Relaxed structures from a DFT study of Si2H6 adsorbed on bare amorphous InGaZnO4

They can include metastable forms and reference structures, such as a clean host or a free molecule. Learned potentials proposed many of the starting structures, and made any amorphous part.

A slab (Ga12H12In12O51Si2Zn12), relaxed in r2SCAN+rVV10 with the first 49 atoms held:
101
Lattice="10.829 0 0 0.3179 10.7511 0 0 0 32" pbc="T T F"
H 6.159 1.301 5.038
H 9.985 6.903 5
O 6.706 1.677 5.732
H 1.831 8.44 5.737
O 10.09 6.826 5.95
H 6.772 5.285 6.134
O 8.868 9.608 6.05
O 2.513 8.651 6.381
H 3.297 10.146 6.561
Zn 3.717 7.121 6.902
Zn 6.086 3.032 7.03
O 6.423 4.947 6.963
O 2.601 5.678 7.016
In 7.698 0.346 7.124
Zn 0.766 6.134 7.088
Ga 9.493 8.29 7.071
O 3.888 10.652 7.162
O 5.386 7.717 7.442
O 4.489 2.702 8.114
O 0.259 7.92 8.051
O 1.716 3.176 8.243
Zn 1.709 9.127 8.236
Ga 4.83 9.322 8.173
O 7.258 2.042 8.269
In 2.622 1.39 8.402
H 9.552 5.044 8.396
O 10.501 5.272 8.447
O 8.415 7.617 8.45
O 6.345 10.305 8.376
In 3.377 4.463 8.578
In 6.727 6.307 8.645
O 9.246 10.389 8.787
O 0.994 0.127 8.881
O 3.435 8.629 9.243
In 5.629 1.426 9.6
O 8.09 4.944 9.619
O 4.987 5.459 9.582
Ga 10.218 0.599 9.681
O 9.913 2.411 9.734
Zn 8.079 2.971 9.749
In 10.23 7.105 9.838
In 7.68 9.351 9.783
In 0.573 3.853 9.89
O 3.678 0.929 10.12
O 2.184 5.177 10.183
Zn 4.381 7.154 10.381
O 6.287 7.765 10.385
O 6.467 2.804 10.964
Zn 2.419 8.977 10.968
O 6.564 0.067 11.003
O 0.613 8.407 10.995
O 10.432 5.524 11.192
O 8.833 8.291 11.176
Zn 5.695 4.554 11.287
O 1.503 2.464 11.4
Ga 8.695 5.002 11.42
O 9.987 0.28 11.524
Ga 2.925 1.267 11.802
O 3.24 7.314 11.92
Ga 7.12 7.515 12.117
Ga 10.208 9.245 12.082
In 2.378 5.395 12.223
O 7.151 5.663 12.161
O 9.02 3.413 12.292
O 2.886 10.253 12.289
In 10.651 2.025 12.606
O 4.264 4.566 12.604
In 6.41 1.171 12.677
O 4.362 1.684 12.896
O 5.797 8.391 13.246
Zn 3.904 8.49 13.35
O 8.366 7.824 13.546
O 1.231 4.723 13.82
O 6.547 2.89 13.941
Ga 4.707 3.285 13.852
O 10.691 9.585 13.861
O 1.402 1.502 13.96
Ga 8.287 3.385 14.023
Zn 1.878 10.402 13.995
O 7.497 10.631 14.214
O 9.406 1.948 14.367
Ga 7.054 8.886 14.523
Zn 9.045 0.102 14.61
O 2.523 8.736 14.669
O 8.867 4.959 14.809
Zn 0.831 8.048 14.816
Ga 8.607 6.815 15.088
In 1.956 3.068 15.19
Ga 10.751 5.035 15.15
O 3.9 3.33 15.435
O 10.462 6.84 15.49
O 7.437 7.87 15.992
O 0.458 3.8 16.326
H 0.577 0.725 16.436
H 9.512 10.556 16.422
H 8.533 3.314 16.948
Si 10.19 0.599 17.281
Si 9.165 2.552 18.046
H 10.798 10.365 18.354
H 10.122 3.351 18.837
H 8.088 2.058 18.948

A slab (Ga12H12In12O51Si2Zn12), relaxed in r2SCAN+rVV10 with the first 49 atoms held:
101
Lattice="10.829 0 0 0.3179 10.7511 0 0 0 32" pbc="T T F"
H 6.159 1.301 5.038
H 9.985 6.903 5
O 6.706 1.677 5.732
H 1.831 8.44 5.737
O 10.09 6.826 5.95
H 6.772 5.285 6.134
O 8.868 9.608 6.05
O 2.513 8.651 6.381
H 3.297 10.146 6.561
Zn 3.717 7.121 6.902
Zn 6.086 3.032 7.03
O 6.423 4.947 6.963
O 2.601 5.678 7.016
In 7.698 0.346 7.124
Zn 0.766 6.134 7.088
Ga 9.493 8.29 7.071
O 3.888 10.652 7.162
O 5.386 7.717 7.442
O 4.489 2.702 8.114
O 0.259 7.92 8.051
O 1.716 3.176 8.243
Zn 1.709 9.127 8.236
Ga 4.83 9.322 8.173
O 7.258 2.042 8.269
In 2.622 1.39 8.402
H 9.552 5.044 8.396
O 10.501 5.272 8.447
O 8.415 7.617 8.45
O 6.345 10.305 8.376
In 3.377 4.463 8.578
In 6.727 6.307 8.645
O 9.246 10.389 8.787
O 0.994 0.127 8.881
O 3.435 8.629 9.243
In 5.629 1.426 9.6
O 8.09 4.944 9.619
O 4.987 5.459 9.582
Ga 10.218 0.599 9.681
O 9.913 2.411 9.734
Zn 8.079 2.971 9.749
In 10.23 7.105 9.838
In 7.68 9.351 9.783
In 0.573 3.853 9.89
O 3.678 0.929 10.12
O 2.184 5.177 10.183
Zn 4.381 7.154 10.381
O 6.287 7.765 10.385
O 6.467 2.804 10.964
Zn 2.419 8.977 10.968
O 6.544 0.059 10.998
O 0.61 8.395 10.977
Zn 5.719 4.565 11.22
O 10.425 5.526 11.191
O 8.83 8.309 11.194
O 1.511 2.561 11.445
Ga 8.692 5 11.425
O 9.963 0.317 11.538
Ga 2.883 1.306 11.756
O 3.236 7.279 11.962
Ga 7.119 7.518 12.116
Ga 10.238 9.268 12.056
O 2.566 10.408 12.146
In 2.299 5.36 12.228
O 7.138 5.656 12.157
O 8.996 3.408 12.297
O 4.214 4.49 12.45
In 10.678 2.078 12.642
In 6.341 1.064 12.707
O 4.289 1.628 12.96
O 5.792 8.426 13.184
O 8.337 7.776 13.572
Ga 4.741 3.283 13.7
O 0.991 4.499 13.677
Zn 3.968 7.931 13.693
O 6.518 2.802 13.943
O 10.643 9.578 13.861
Ga 8.251 3.357 14.013
Zn 1.937 10.358 13.953
O 1.365 1.458 14.072
O 7.449 10.588 14.269
Zn 9.004 0.111 14.41
O 9.391 1.943 14.388
H 2.945 5.824 14.488
Ga 7.003 8.822 14.534
O 2.452 8.703 14.654
Zn 0.758 8.052 14.838
O 8.811 4.887 14.885
H 5.544 5.277 14.909
Ga 8.537 6.753 15.106
In 1.876 3.067 15.161
Ga 10.708 5.017 15.15
H 4.509 7.14 15.181
O 3.836 3.716 15.251
Si 4.147 5.565 15.387
O 10.398 6.815 15.459
O 7.348 7.794 16.001
O 0.631 4 16.414
H 2.416 6.958 17.542
Si 3.588 6.043 17.601
H 4.719 6.748 18.251
H 3.23 4.837 18.387

A slab (Ga12H12In12O51Si2Zn12), relaxed in r2SCAN+rVV10 with the first 49 atoms held:
101
Lattice="10.829 0 0 0.3179 10.7511 0 0 0 32" pbc="T T F"
H 6.159 1.301 5.038
H 9.985 6.903 5
O 6.706 1.677 5.732
H 1.831 8.44 5.737
O 10.09 6.826 5.95
H 6.772 5.285 6.134
O 8.868 9.608 6.05
O 2.513 8.651 6.381
H 3.297 10.146 6.561
Zn 3.717 7.121 6.902
Zn 6.086 3.032 7.03
O 6.423 4.947 6.963
O 2.601 5.678 7.016
In 7.698 0.346 7.124
Zn 0.766 6.134 7.088
Ga 9.493 8.29 7.071
O 3.888 10.652 7.162
O 5.386 7.717 7.442
O 4.489 2.702 8.114
O 0.259 7.92 8.051
O 1.716 3.176 8.243
Zn 1.709 9.127 8.236
Ga 4.83 9.322 8.173
O 7.258 2.042 8.269
In 2.622 1.39 8.402
H 9.552 5.044 8.396
O 10.501 5.272 8.447
O 8.415 7.617 8.45
O 6.345 10.305 8.376
In 3.377 4.463 8.578
In 6.727 6.307 8.645
O 9.246 10.389 8.787
O 0.994 0.127 8.881
O 3.435 8.629 9.243
In 5.629 1.426 9.6
O 8.09 4.944 9.619
O 4.987 5.459 9.582
Ga 10.218 0.599 9.681
O 9.913 2.411 9.734
Zn 8.079 2.971 9.749
In 10.23 7.105 9.838
In 7.68 9.351 9.783
In 0.573 3.853 9.89
O 3.678 0.929 10.12
O 2.184 5.177 10.183
Zn 4.381 7.154 10.381
O 6.287 7.765 10.385
O 6.467 2.804 10.964
Zn 2.419 8.977 10.968
O 6.575 0.074 11.013
O 0.615 8.401 10.99
O 10.424 5.52 11.187
O 8.831 8.297 11.19
Zn 5.695 4.551 11.298
O 1.488 2.458 11.41
Ga 8.691 4.997 11.423
O 9.999 0.294 11.539
Ga 2.895 1.253 11.78
O 3.241 7.333 11.914
Ga 7.122 7.517 12.116
Ga 10.223 9.254 12.067
In 2.375 5.428 12.204
O 7.15 5.663 12.17
O 8.982 3.41 12.312
O 2.84 10.259 12.298
O 4.252 4.564 12.588
In 6.374 1.176 12.69
In 10.653 2.068 12.661
O 4.332 1.655 12.882
O 5.791 8.409 13.215
Zn 3.892 8.487 13.359
O 8.353 7.801 13.573
O 1.212 4.728 13.742
Ga 4.552 3.258 13.866
O 10.664 9.575 13.87
O 1.354 1.541 14.047
O 6.433 2.904 13.999
Ga 8.207 3.375 14.033
Zn 1.862 10.448 14.024
O 7.427 10.604 14.261
Zn 8.986 0.085 14.415
O 9.306 1.918 14.363
Ga 7.021 8.837 14.535
O 2.486 8.757 14.663
O 8.899 4.884 14.848
H 4.291 6.626 14.81
Zn 0.807 8.027 14.815
In 2.248 3.185 15.064
Ga 8.599 6.739 15.088
Ga 10.809 4.982 15.166
O 10.454 6.797 15.473
O 7.349 7.745 15.969
O 0.771 3.844 16.278
Si 4.182 6.938 16.269
H 4.588 8.343 16.513
H 2.777 6.704 16.684
O 5.126 5.888 17.081
H 7.646 5.375 17.264
Si 6.454 5.809 18.038
H 6.713 7.09 18.729
H 6.181 4.752 19.042
